Relaxed structures from a DFT study of these cases:
- bis(cyclopentadienyl)ruthenium adsorbed on a full inhibitor layer of butylphosphonic acid (bound by BuPO3H2 + OH* → PC4H10O3* + H2O; 3.4 per nm²) on amorphous SiO2 with 4.1 OH per nm²
- the reaction [C4H9O3P]H* + RuCp2 → [C4H9O3P]Ru(C5H5)* + CpH (RuCp2 = bis(cyclopentadienyl)ruthenium) at a full inhibitor layer of butylphosphonic acid (bound by BuPO3H2 + OH* → PC4H10O3* + H2O; 3.4 per nm²) on amorphous SiO2 with 4.1 OH per nm²
- the reaction O-H* + RuCp2 → O-Ru(C5H5)* + CpH (RuCp2 = bis(cyclopentadienyl)ruthenium) at a full inhibitor layer of butylphosphonic acid (bound by BuPO3H2 + OH* → PC4H10O3* + H2O; 3.4 per nm²) on amorphous SiO2 with 4.1 OH per nm²
- bis(cyclopentadienyl)ruthenium adsorbed on a full inhibitor layer of butylphosphonic acid (bound by BuPO3H2 + OH* → PC4H10O3* + H2O; 3.4 per nm²), less one molecule per cell, on amorphous SiO2 with 4.1 OH per nm²
- the reaction [C4H9O3P]H* + RuCp2 → [C4H9O3P]Ru(C5H5)* + CpH (RuCp2 = bis(cyclopentadienyl)ruthenium) at a full inhibitor layer of butylphosphonic acid (bound by BuPO3H2 + OH* → PC4H10O3* + H2O; 3.4 per nm²), less one molecule per cell, on amorphous SiO2 with 4.1 OH per nm²
- the reaction O-H* + RuCp2 → O-Ru(C5H5)* + CpH (RuCp2 = bis(cyclopentadienyl)ruthenium) at a full inhibitor layer of butylphosphonic acid (bound by BuPO3H2 + OH* → PC4H10O3* + H2O; 3.4 per nm²), less one molecule per cell, on amorphous SiO2 with 4.1 OH per nm²

They can include metastable forms and reference structures, such as a clean host or a free molecule. Learned potentials proposed many of the starting structures, and made any amorphous part.

A slab (C16H48O68P4Si29), relaxed in r2SCAN+rVV10 with the first 34 atoms held:
165
Lattice="12.0481 0 0 -0.1842 12.0409 0 0 0 30" pbc="T T F"
H 6.495 8.504 6
H 1.397 2.37 6.221
H 5.891 4.253 6.189
H 11.44 11.547 6.236
O 0.269 11.591 6.618
O 0.771 2.226 6.933
O 8.161 3.645 7.092
H 10.633 4.226 7.212
Si 6.606 3.958 7.436
Si 6.571 8.685 7.449
Si 0.771 0.764 7.654
O 7.192 10.182 7.744
H 2.94 4.14 7.884
Si 9.444 3.98 8.027
O 5.941 2.668 8.148
O 7.549 7.546 8.092
O 5.076 8.57 8.086
O 2.237 0.405 8.21
O 6.488 5.182 8.481
O 9.145 0.083 8.704
O 11.695 0.874 8.784
O 9.067 5.368 8.81
O 3.884 10.753 8.875
O 9.703 2.679 8.951
Si 7.654 6.183 8.968
Si 7.948 10.878 9.001
Si 3.326 0.06 9.346
Si 10.2 1.178 9.301
Si 4.285 9.267 9.312
O 8.806 9.659 9.647
O 2.968 8.441 9.835
O 6.863 11.426 10.101
O 5.329 9.28 10.562
O 2.308 11.819 10.685
Si 3.01 4.295 9.331
O 3.015 5.891 9.467
O 4.47 1.163 9.659
Si 5.361 2.515 9.664
O 4.377 3.743 9.991
O 1.797 3.6 10.154
O 7.326 6.458 10.521
Si 2.862 7.024 10.575
O 6.53 2.625 10.791
O 10.347 1.104 10.902
Si 9.197 9.481 11.214
O 1.415 6.806 11.28
O 10.677 10.035 11.466
O 11.724 3.287 11.557
O 4.147 7.027 11.581
Si 1.292 3.315 11.67
O 9.037 7.969 11.737
Si 7.095 11.488 11.71
O 9.03 3.169 11.783
Si 10.448 2.368 11.924
Si 4.994 8.392 11.923
O 7.95 0.862 12.043
Si 7.593 2.434 11.999
Si 7.695 7.079 11.959
Si 2.013 0.292 12.137
O 8.171 10.358 12.106
O 1.961 1.927 12.213
O 0.327 11.819 12.361
O 6.45 7.986 12.492
O 1.693 4.585 12.639
Si 1.151 6.124 12.729
O 5.858 11.323 12.739
Si 11.425 10.601 12.777
O 3.996 9.241 12.87
O 8.026 5.929 13.027
O 11.672 6.163 13.292
O 0.244 9.339 13.295
O 2.757 11.611 13.256
O 10.761 1.802 13.395
O 7.039 2.763 13.49
O 1.917 7.158 13.743
O 10.362 11.217 13.863
Si 3.369 10.273 13.951
H 4.405 5.688 14.064
O 5.106 6.292 14.338
Si 1.127 8.472 14.339
Si 10.282 0.691 14.447
H 7.953 10.298 14.445
Si 5.943 11.293 14.398
Si 8.527 5.62 14.529
O 9.163 4.154 14.589
O 8.739 0.988 14.776
Si 7.375 1.872 14.824
O 6.21 0.763 14.944
Si 11.29 6.48 14.858
O 2.257 9.497 14.862
O 7.111 10.304 14.911
O 9.697 6.678 14.998
O 4.547 10.704 14.951
O 0.032 7.828 15.36
H 9.558 3.912 15.484
O 7.267 5.875 15.546
O 11.899 5.25 15.734
O 11.187 0.855 15.78
P 5.703 5.915 15.765
O 7.362 2.817 16.14
H 5.949 8.197 16.229
O 5.108 4.671 16.287
H 3.342 7.153 16.353
H 11.183 10.155 16.43
H 0.728 10.891 16.622
C 5.47 7.372 16.767
O 10.221 3.736 16.884
H 3.825 8.747 16.879
P 11.554 4.386 17.023
C 3.987 7.684 17.063
C 11.812 10.73 17.116
O 0.704 3.421 17.152
P 11.211 0.291 17.272
H 5.113 3.234 17.268
H 0.421 2.501 17.55
P 7.055 2.535 17.676
H 6.042 7.232 17.691
O 9.58 11.973 17.678
O 5.489 2.47 17.77
H 9.007 0.591 17.874
O 11.947 1.263 18.125
H 7.022 4.852 18.078
O 7.696 1.295 18.17
H 2.983 5.279 18.157
H 10.832 6.29 18.236
H 0.113 8.912 18.196
H 8.628 4.161 18.317
H 0.535 6.076 18.315
C 11.626 5.548 18.384
C -0.041 9.971 18.434
C 7.567 4.017 18.529
C 3.535 7.358 18.485
H 2.511 7.732 18.598
H 2.06 10.338 18.678
H 4.593 5.481 18.823
C 3.576 5.88 18.851
H 11.087 10.021 19.027
H 4.143 7.935 19.192
C 1.139 10.474 19.259
H 1.037 11.549 19.424
C 11.483 4.863 19.743
H 10.529 4.326 19.786
H 0.216 4.103 19.851
H 3.187 5.72 19.86
C 7.289 3.95 20.032
H 6.246 3.669 20.208
H 6.954 6.061 20.252
H 1.34 8.67 20.45
H 7.904 3.164 20.482
H 8.613 5.572 20.53
C 1.255 9.75 20.592
C 7.572 5.283 20.716
H 10.811 6.636 20.759
C 11.565 5.852 20.899
H 0.489 6.358 20.869
H 0.372 9.931 21.21
H 2.129 10.082 21.153
C 7.303 5.241 22.213
H 10.395 4.688 22.302
C 11.37 5.18 22.25
H 0.084 4.418 22.422
H 6.255 5.002 22.412
H 7.911 4.475 22.699
H 7.525 6.197 22.689
H 11.425 5.901 23.067

A slab (C21H52O68P4RuSi29), relaxed in r2SCAN+rVV10 with the first 34 atoms held:
175
Lattice="12.0481 0 0 -0.1842 12.0409 0 0 0 30" pbc="T T F"
H 6.495 8.504 6
H 1.397 2.37 6.221
H 5.891 4.253 6.189
H 11.44 11.547 6.236
O 0.269 11.591 6.618
O 0.771 2.226 6.933
O 8.161 3.645 7.092
H 10.633 4.226 7.212
Si 6.606 3.958 7.436
Si 6.571 8.685 7.449
Si 0.771 0.764 7.654
O 7.192 10.182 7.744
H 2.94 4.14 7.884
Si 9.444 3.98 8.027
O 5.941 2.668 8.148
O 7.549 7.546 8.092
O 5.076 8.57 8.086
O 2.237 0.405 8.21
O 6.488 5.182 8.481
O 9.145 0.083 8.704
O 11.695 0.874 8.784
O 9.067 5.368 8.81
O 3.884 10.753 8.875
O 9.703 2.679 8.951
Si 7.654 6.183 8.968
Si 7.948 10.878 9.001
Si 3.326 0.06 9.346
Si 10.2 1.178 9.301
Si 4.285 9.267 9.312
O 8.806 9.659 9.647
O 2.968 8.441 9.835
O 6.863 11.426 10.101
O 5.329 9.28 10.562
O 2.308 11.819 10.685
Si 2.997 4.304 9.33
O 2.974 5.896 9.484
O 4.465 1.172 9.664
Si 5.347 2.528 9.654
O 4.371 3.761 9.981
O 1.801 3.582 10.149
O 7.311 6.47 10.514
Si 2.845 7.032 10.594
O 6.522 2.685 10.77
O 10.332 1.099 10.902
Si 9.233 9.49 11.2
O 1.405 6.814 11.324
O 10.734 9.996 11.439
O 11.722 3.299 11.513
O 4.138 7.042 11.583
Si 1.29 3.308 11.664
O 9.038 7.98 11.716
Si 7.107 11.462 11.73
O 9.03 3.171 11.778
Si 10.457 2.379 11.9
Si 7.704 7.091 11.944
Si 4.994 8.397 11.923
O 7.876 0.885 12.027
Si 7.584 2.455 11.962
Si 2.031 0.285 12.146
O 8.249 10.399 12.081
O 1.953 1.92 12.217
O 0.359 11.785 12.368
O 6.434 7.945 12.522
O 1.681 4.57 12.642
Si 1.154 6.109 12.768
Si 11.436 10.582 12.769
O 5.95 11.203 12.83
O 4.001 9.233 12.888
O 8.114 5.927 12.969
O 0.219 9.32 13.346
O 2.792 11.617 13.263
O 10.814 1.815 13.358
O 6.988 2.839 13.446
H 5.707 4.302 13.386
O 11.684 6.108 13.381
O 5.37 5.182 13.639
O 1.911 7.155 13.776
O 10.364 11.228 13.815
Si 3.404 10.283 13.975
Si 10.255 0.696 14.362
Si 1.124 8.468 14.376
Si 8.523 5.6 14.486
Si 6.033 11.277 14.508
O 8.716 1.07 14.609
O 9.152 4.128 14.554
H 4.21 7.226 14.592
Si 7.339 1.879 14.748
O 6.133 0.836 14.872
Si 11.274 6.456 14.931
O 2.27 9.497 14.874
O 4.582 10.686 14.982
O 9.666 6.642 15.054
P 5.584 5.429 15.184
O 7.284 10.596 15.175
O 7.138 5.776 15.38
O 0.036 7.803 15.41
H 9.485 3.891 15.471
C 4.67 6.932 15.538
O 11.103 0.873 15.736
H 5.37 7.724 15.809
O 11.81 5.23 15.879
O 5.154 4.277 16.002
O 7.438 2.734 16.144
H 2.899 5.935 16.261
H 10.799 10.072 16.476
C 3.57 6.734 16.594
H 2.973 7.653 16.618
H 0.341 10.821 16.584
O 9.98 3.814 16.946
H 5.02 2.953 17.07
H 7.171 7.526 17.106
C 11.438 10.692 17.114
P 10.839 0.27 17.185
P 11.31 4.443 17.168
Ru 7.729 10.304 17.159
O 9.314 0.032 17.288
H 5.107 9.303 17.35
O 0.389 3.433 17.496
P 6.994 2.617 17.633
O 5.465 2.306 17.676
C 7.133 8.397 17.743
H 0.015 2.507 17.766
H 6.854 4.95 17.798
H 8.491 0.888 17.88
C 6.049 9.321 17.88
H 4.687 5.54 17.992
C 4.05 6.427 18.009
O 11.431 1.195 18.192
H 10.438 6.371 18.188
H 11.735 8.942 18.325
O 7.716 1.501 18.365
C 7.308 4.178 18.421
H 8.389 4.322 18.38
H 0.137 6.274 18.399
H 4.662 7.253 18.381
C 11.26 5.693 18.451
C 11.683 10.028 18.473
H 1.765 10.278 18.479
H 2.3 5.318 18.642
C 8.208 8.85 18.599
H 9.178 8.383 18.694
C 6.465 10.349 18.804
C 2.885 6.186 18.959
H 2.221 7.056 18.987
H 10.832 10.206 19.14
C 0.92 10.506 19.141
H 5.891 11.221 19.082
H 0.887 11.593 19.241
C 7.783 10.031 19.272
H 6.585 6.392 19.842
H 5.696 4.054 19.859
C 6.773 4.25 19.852
H 10.155 4.504 19.88
C 11.061 5.119 19.853
H 8.377 10.635 19.942
H 3.23 6.003 19.979
H 11.891 4.446 20.087
H 8.124 5.814 20.442
H 1.184 8.77 20.417
H 7.237 3.468 20.463
C 7.045 5.618 20.467
C 1.139 9.859 20.501
H 10.175 6.917 20.64
C 10.972 6.213 20.911
H 11.902 6.793 20.904
H 2.071 10.194 20.959
H 0.324 10.103 21.187
H 5.45 5.584 21.933
C 6.532 5.732 21.895
H 9.777 5.098 22.334
C 10.717 5.655 22.303
H 6.75 6.713 22.319
H 6.99 4.978 22.539
H 11.514 4.971 22.602
H 10.659 6.449 23.049

A slab (C16H48O68P4Si29), relaxed in r2SCAN+rVV10 with the first 34 atoms held:
165
Lattice="12.0481 0 0 -0.1842 12.0409 0 0 0 30" pbc="T T F"
H 6.495 8.504 6
H 1.397 2.37 6.221
H 5.891 4.253 6.189
H 11.44 11.547 6.236
O 0.269 11.591 6.618
O 0.771 2.226 6.933
O 8.161 3.645 7.092
H 10.633 4.226 7.212
Si 6.606 3.958 7.436
Si 6.571 8.685 7.449
Si 0.771 0.764 7.654
O 7.192 10.182 7.744
H 2.94 4.14 7.884
Si 9.444 3.98 8.027
O 5.941 2.668 8.148
O 7.549 7.546 8.092
O 5.076 8.57 8.086
O 2.237 0.405 8.21
O 6.488 5.182 8.481
O 9.145 0.083 8.704
O 11.695 0.874 8.784
O 9.067 5.368 8.81
O 3.884 10.753 8.875
O 9.703 2.679 8.951
Si 7.654 6.183 8.968
Si 7.948 10.878 9.001
Si 3.326 0.06 9.346
Si 10.2 1.178 9.301
Si 4.285 9.267 9.312
O 8.806 9.659 9.647
O 2.968 8.441 9.835
O 6.863 11.426 10.101
O 5.329 9.28 10.562
O 2.308 11.819 10.685
Si 3.008 4.296 9.33
O 3.012 5.891 9.463
O 4.471 1.163 9.659
Si 5.36 2.516 9.663
O 4.375 3.744 9.989
O 1.796 3.601 10.155
O 7.321 6.458 10.521
Si 2.86 7.023 10.572
O 6.53 2.632 10.789
O 10.346 1.105 10.902
Si 9.19 9.48 11.217
O 1.415 6.804 11.279
O 10.671 10.027 11.476
O 11.726 3.289 11.56
O 4.143 7.026 11.578
Si 1.294 3.317 11.672
O 9.021 7.97 11.744
Si 7.093 11.494 11.707
O 9.033 3.173 11.783
Si 10.45 2.37 11.924
Si 4.986 8.39 11.922
O 7.947 0.868 12.04
Si 7.594 2.441 11.997
Si 7.682 7.075 11.964
Si 2.006 0.294 12.134
O 8.167 10.363 12.109
O 1.963 1.928 12.214
O 0.317 11.826 12.345
O 6.434 7.973 12.507
O 1.7 4.584 12.642
Si 1.159 6.124 12.73
O 5.851 11.329 12.728
Si 11.426 10.605 12.777
O 3.99 9.243 12.868
O 8.012 5.927 13.035
O 11.679 6.161 13.293
O 0.261 9.354 13.293
O 2.739 11.609 13.258
O 10.762 1.803 13.396
O 7.038 2.773 13.486
O 1.921 7.161 13.742
Si 3.363 10.274 13.949
O 10.371 11.22 13.871
H 4.38 5.503 14.255
Si 1.133 8.476 14.338
Si 10.279 0.694 14.449
O 5.09 6.138 14.41
H 7.937 10.289 14.412
Si 5.938 11.306 14.386
Si 8.527 5.634 14.536
O 9.15 4.163 14.607
O 8.732 0.986 14.761
Si 7.373 1.875 14.816
O 6.198 0.776 14.928
Si 11.293 6.488 14.855
O 2.267 9.492 14.873
O 7.109 10.323 14.9
O 4.544 10.715 14.938
O 9.701 6.696 14.98
O 0.032 7.839 15.355
H 9.532 3.939 15.513
O 7.293 5.914 15.575
O 11.886 5.262 15.744
O 11.165 0.876 15.793
P 5.742 5.974 15.855
H 5.761 8.34 15.993
O 7.355 2.802 16.144
H 3.375 7.515 16.396
H 11.374 10.222 16.381
O 5.196 4.816 16.588
C 5.508 7.532 16.688
H 0.831 11.064 16.761
O 10.159 3.832 16.93
P 11.507 4.451 17.062
C -0.161 10.809 17.149
O 0.628 3.46 17.238
C 4.078 7.664 17.222
H 3.96 9.812 17.158
P 11.164 0.306 17.285
H 5.129 3.273 17.35
H 6.241 7.571 17.499
H 0.308 2.545 17.622
O 9.544 11.893 17.629
P 7.035 2.447 17.666
H 8.933 0.474 17.818
O 5.469 2.437 17.755
H 3.893 6.853 17.935
C 3.797 9.012 17.883
H 7.518 4.733 17.966
O 7.613 1.146 18.08
H 2.734 9.042 18.14
O 11.794 1.32 18.172
H 10.792 6.39 18.217
H 0.402 9.026 18.175
H 0.497 6.197 18.279
C 11.595 5.661 18.38
C -0.037 9.996 18.44
C 7.634 3.851 18.597
H 8.706 3.693 18.726
H 11.013 9.781 18.835
H 5.693 9.341 18.904
C 4.627 9.277 19.132
H 1.766 10.983 19.071
H 8.103 6.542 19.206
C 0.818 10.66 19.515
H 4.345 10.225 19.592
H 5.863 4.245 19.759
H 10.573 4.42 19.824
C 11.483 5.026 19.767
H 6.462 6.762 19.817
C 6.92 4.026 19.938
H 0.271 4.335 19.913
H 4.487 8.487 19.876
H 0.327 11.572 19.862
C 7.486 6.51 20.106
H 1.639 8.84 20.36
H 6.953 3.087 20.499
H 10.615 6.735 20.741
C 1.088 9.727 20.685
C 7.535 5.144 20.779
H 0.316 6.7 20.783
H 7.842 7.296 20.774
C 11.474 6.069 20.878
H 8.573 4.888 21.016
H 0.154 9.387 21.141
H 1.678 10.217 21.46
H 7.005 5.191 21.735
C 11.434 5.445 22.265
H 0.253 4.801 22.428
H 10.541 4.83 22.397
H 11.432 6.207 23.045

A slab (C26H58O68P4RuSi29), relaxed in r2SCAN+rVV10 with the first 34 atoms held:
186
Lattice="12.0481 0 0 -0.1842 12.0409 0 0 0 30" pbc="T T F"
H 6.495 8.504 6
H 1.397 2.37 6.221
H 5.891 4.253 6.189
H 11.44 11.547 6.236
O 0.269 11.591 6.618
O 0.771 2.226 6.933
O 8.161 3.645 7.092
H 10.633 4.226 7.212
Si 6.606 3.958 7.436
Si 6.571 8.685 7.449
Si 0.771 0.764 7.654
O 7.192 10.182 7.744
H 2.94 4.14 7.884
Si 9.444 3.98 8.027
O 5.941 2.668 8.148
O 7.549 7.546 8.092
O 5.076 8.57 8.086
O 2.237 0.405 8.21
O 6.488 5.182 8.481
O 9.145 0.083 8.704
O 11.695 0.874 8.784
O 9.067 5.368 8.81
O 3.884 10.753 8.875
O 9.703 2.679 8.951
Si 7.654 6.183 8.968
Si 7.948 10.878 9.001
Si 3.326 0.06 9.346
Si 10.2 1.178 9.301
Si 4.285 9.267 9.312
O 8.806 9.659 9.647
O 2.968 8.441 9.835
O 6.863 11.426 10.101
O 5.329 9.28 10.562
O 2.308 11.819 10.685
Si 3.012 4.289 9.329
O 3.025 5.887 9.452
O 4.473 1.162 9.659
Si 5.37 2.511 9.679
O 4.379 3.74 9.994
O 1.794 3.599 10.151
O 7.317 6.464 10.515
Si 2.863 7.018 10.559
O 10.336 1.103 10.901
O 6.502 2.612 10.856
O 1.409 6.787 11.248
Si 9.199 9.476 11.207
O 10.688 10.018 11.426
O 11.714 3.279 11.558
O 4.148 7.023 11.563
Si 1.283 3.31 11.666
O 9.043 7.966 11.732
Si 7.097 11.485 11.711
O 9.009 3.161 11.804
Si 10.431 2.364 11.926
Si 5.001 8.378 11.917
Si 7.705 7.07 11.952
Si 2.005 0.296 12.131
O 7.958 0.848 12.062
Si 7.581 2.417 12.067
O 8.165 10.343 12.104
O 1.965 1.929 12.212
O 0.312 11.838 12.329
O 6.457 7.971 12.495
O 1.689 4.581 12.631
Si 1.142 6.117 12.701
Si 11.431 10.6 12.73
O 5.856 11.329 12.742
O 4.015 9.23 12.878
O 8.082 5.908 12.986
O 0.288 9.364 13.246
O 11.659 6.155 13.262
O 2.735 11.596 13.252
O 10.741 1.789 13.391
O 7.074 2.709 13.588
H 4.605 5.258 13.622
O 1.905 7.165 13.7
O 10.341 11.179 13.798
Si 3.367 10.265 13.941
O 5.15 5.958 14.002
Si 1.128 8.478 14.302
H 7.867 10.155 14.321
Si 10.305 0.643 14.426
Si 5.944 11.291 14.398
Si 8.523 5.596 14.507
O 9.114 4.118 14.597
O 8.777 0.923 14.821
Si 11.303 6.471 14.835
Si 7.429 1.833 14.946
O 2.273 9.472 14.863
O 7.1 10.274 14.891
O 4.531 10.726 14.948
O 6.245 0.73 15.006
O 9.709 6.619 15.018
O 0.011 7.847 15.306
H 9.624 3.872 15.439
O 7.206 5.916 15.434
P 5.652 5.578 15.469
O 11.316 0.737 15.678
O -0.033 5.298 15.712
H 2.972 6.73 15.776
O 5.293 4.208 15.853
H 5.183 7.828 16.078
H 11.186 10.152 16.109
H 4.215 1.71 16.195
O 7.505 2.616 16.351
O 0.883 3.173 16.543
C 4.976 6.852 16.531
O 10.404 3.599 16.682
C 3.474 6.631 16.74
H 0.754 10.5 16.714
P 11.772 4.166 16.796
C 11.74 10.518 16.978
H 0.731 2.274 17.053
H 3.309 5.598 17.066
H 2.912 11.516 17.128
P 11.422 0.195 17.178
C 3.901 1.55 17.216
H 5.149 9.985 17.257
H 7.457 11.373 17.36
H 5.523 6.812 17.477
H 3.099 8.622 17.495
C 3.315 0.368 17.697
H 8.647 4.808 17.696
H 1.759 7.514 17.678
O 10.023 0.124 17.772
O 0.389 1.069 17.846
C 2.85 7.586 17.758
H 11.616 8.572 17.849
P 7.569 2.734 17.943
H 6.895 4.99 17.861
H 2.708 3.175 18.001
H 9.426 1.099 18.07
C 5.567 10.458 18.132
C 3.659 2.663 18.208
H 4.454 3.402 18.212
C 11.452 9.606 18.17
C 6.767 11.213 18.174
C 7.772 4.484 18.265
H 7.625 7.282 18.305
C -0.007 4.955 18.379
H 1.008 5.365 18.384
H 10.393 9.691 18.434
O 8.792 2.022 18.477
H 11.346 5.8 18.456
O 6.281 2.303 18.586
Ru 5.224 0.455 18.719
C 3.105 0.537 19.107
H 1.318 9.835 19.109
C 3.273 7.284 19.19
H 4.344 7.437 19.336
H 0.487 3.134 19.429
H 3.053 6.243 19.445
C 7.636 7.326 19.397
C 0.259 9.887 19.397
C 4.994 10.455 19.446
C 3.588 1.814 19.455
H 10.836 3.532 19.46
C 11.836 3.971 19.534
C 6.933 11.664 19.53
H 9.502 6.28 19.576
H 8.011 8.312 19.676
H 4.082 9.955 19.733
H 0.084 10.912 19.741
C 7.951 4.802 19.752
H 6.603 7.256 19.75
H 2.482 11.85 19.771
H 7.905 0.281 19.862
H 2.748 7.917 19.908
C 8.49 6.213 19.992
H 8.637 4.079 20.202
H 0.179 7.871 20.19
H 6.99 4.678 20.264
C 5.862 11.191 20.317
H 3.564 2.204 20.464
C -0.022 8.896 20.517
H 10.978 8.943 20.822
C -0.024 4.624 20.897
H 0.982 5.056 20.959
H 11.325 5.462 21.001
H 8.595 6.368 21.071
H 0.591 9.089 21.4
H 5.716 11.364 21.372
H 0.465 2.795 21.949
H 10.804 3.217 22
C 11.814 3.631 22.032
H 11.957 4.096 23.008

A slab (C21H52O68P4RuSi29), relaxed in r2SCAN+rVV10 with the first 34 atoms held:
175
Lattice="12.0481 0 0 -0.1842 12.0409 0 0 0 30" pbc="T T F"
H 6.495 8.504 6
H 1.397 2.37 6.221
H 5.891 4.253 6.189
H 11.44 11.547 6.236
O 0.269 11.591 6.618
O 0.771 2.226 6.933
O 8.161 3.645 7.092
H 10.633 4.226 7.212
Si 6.606 3.958 7.436
Si 6.571 8.685 7.449
Si 0.771 0.764 7.654
O 7.192 10.182 7.744
H 2.94 4.14 7.884
Si 9.444 3.98 8.027
O 5.941 2.668 8.148
O 7.549 7.546 8.092
O 5.076 8.57 8.086
O 2.237 0.405 8.21
O 6.488 5.182 8.481
O 9.145 0.083 8.704
O 11.695 0.874 8.784
O 9.067 5.368 8.81
O 3.884 10.753 8.875
O 9.703 2.679 8.951
Si 7.654 6.183 8.968
Si 7.948 10.878 9.001
Si 3.326 0.06 9.346
Si 10.2 1.178 9.301
Si 4.285 9.267 9.312
O 8.806 9.659 9.647
O 2.968 8.441 9.835
O 6.863 11.426 10.101
O 5.329 9.28 10.562
O 2.308 11.819 10.685
Si 3.009 4.293 9.33
O 3.003 5.889 9.462
O 4.47 1.165 9.66
Si 5.363 2.516 9.668
O 4.379 3.747 9.99
O 1.8 3.591 10.155
O 7.323 6.461 10.518
Si 2.856 7.022 10.572
O 6.524 2.624 10.81
O 10.344 1.104 10.903
Si 9.201 9.481 11.211
O 1.411 6.797 11.284
O 10.684 10.029 11.459
O 11.727 3.282 11.562
O 4.151 7.022 11.563
Si 1.297 3.309 11.673
O 9.042 7.969 11.732
Si 7.097 11.488 11.708
O 9.028 3.167 11.797
Si 10.448 2.367 11.927
Si 4.998 8.381 11.918
O 7.952 0.858 12.049
Si 7.591 2.431 12.02
Si 7.701 7.077 11.955
Si 2.015 0.29 12.138
O 8.173 10.356 12.106
O 1.969 1.923 12.217
O 0.326 11.824 12.355
O 6.459 7.988 12.488
O 1.704 4.578 12.638
Si 1.156 6.114 12.738
O 5.856 11.321 12.733
Si 11.43 10.601 12.768
O 4.004 9.228 12.873
O 8.055 5.923 13.007
O 11.684 6.129 13.329
O 0.26 9.35 13.294
O 2.754 11.596 13.254
O 10.759 1.8 13.398
O 7.047 2.747 13.518
H 4.595 5.375 13.72
O 1.919 7.165 13.732
O 10.358 11.209 13.846
Si 3.374 10.261 13.949
O 5.132 6.088 14.087
Si 1.133 8.472 14.337
H 7.89 10.182 14.297
Si 10.288 0.679 14.443
Si 5.948 11.286 14.39
Si 8.504 5.663 14.537
O 9.103 4.185 14.65
O 8.753 0.983 14.793
Si 7.38 1.857 14.855
Si 11.283 6.485 14.883
O 2.274 9.482 14.873
O 7.132 10.301 14.878
O 4.552 10.698 14.948
O 6.221 0.742 14.963
O 9.69 6.708 14.994
O 0.035 7.836 15.357
H 9.507 3.933 15.538
O 7.215 6.01 15.491
P 5.648 5.72 15.554
O 11.231 0.82 15.756
O 11.859 5.294 15.823
O 5.265 4.366 15.963
H 2.973 6.72 15.982
H 5.144 7.985 16.115
O 7.405 2.735 16.214
H 11.308 10.178 16.179
C 5.009 7.016 16.608
H 0.835 10.748 16.742
O 10.212 3.683 16.902
C 3.533 6.736 16.921
O 0.715 3.341 16.989
P 11.559 4.308 17.03
C 11.833 10.627 17.027
P 11.319 0.222 17.229
H 6.582 9.874 17.244
H 3.447 5.729 17.342
H 0.509 2.428 17.423
H 4.05 10.813 17.438
H 5.612 7.031 17.52
H 3.028 8.759 17.467
P 7.069 2.532 17.737
O 9.694 11.947 17.701
H 9.201 0.634 17.921
H 1.833 7.566 17.919
C 2.912 7.751 17.877
H -0.092 8.705 17.948
O 5.66 2.023 17.987
O 0.075 1.156 18.061
H 8.393 4.419 18.138
H 6.66 4.797 18.117
C 6.097 10.209 18.15
O 7.982 1.423 18.311
C 11.694 9.723 18.254
C 4.743 10.706 18.257
C 7.411 4.104 18.501
C 11.699 5.294 18.518
H 0.643 5.757 18.519
H 10.958 6.101 18.474
H 10.643 9.695 18.558
Ru 6.286 0.165 18.749
H 1.565 10.143 19.115
H 7.044 6.797 19.3
C 3.494 7.689 19.283
H 4.556 7.938 19.29
C 0.516 10.132 19.435
C 6.705 10.285 19.443
C 4.526 11.104 19.608
H 10.499 3.991 19.747
H 3.379 6.685 19.703
H 7.725 10.023 19.682
H 0.279 11.157 19.735
H 0.154 3.597 19.754
C 11.5 4.436 19.769
C 7.379 4.023 20.029
H 2.999 8.394 19.951
H 3.626 11.548 20.005
H 0.573 8.155 20.325
C 5.751 10.87 20.331
H 8.028 3.206 20.359
H 6.365 3.772 20.358
H 8.866 5.529 20.414
C 6.959 6.525 20.355
H 5.906 6.319 20.561
C 0.341 9.184 20.612
C 7.828 5.323 20.697
H 7.245 7.404 20.936
H 11.031 6.112 21.037
H 11.358 9.199 20.975
C 11.685 5.232 21.055
H 0.661 5.618 21.095
H 0.992 9.45 21.448
H 5.923 11.113 21.369
H 7.831 5.172 21.781
H -0.002 3.525 22.34
H 10.361 4.036 22.281
C 11.392 4.398 22.293
H 11.534 4.974 23.209
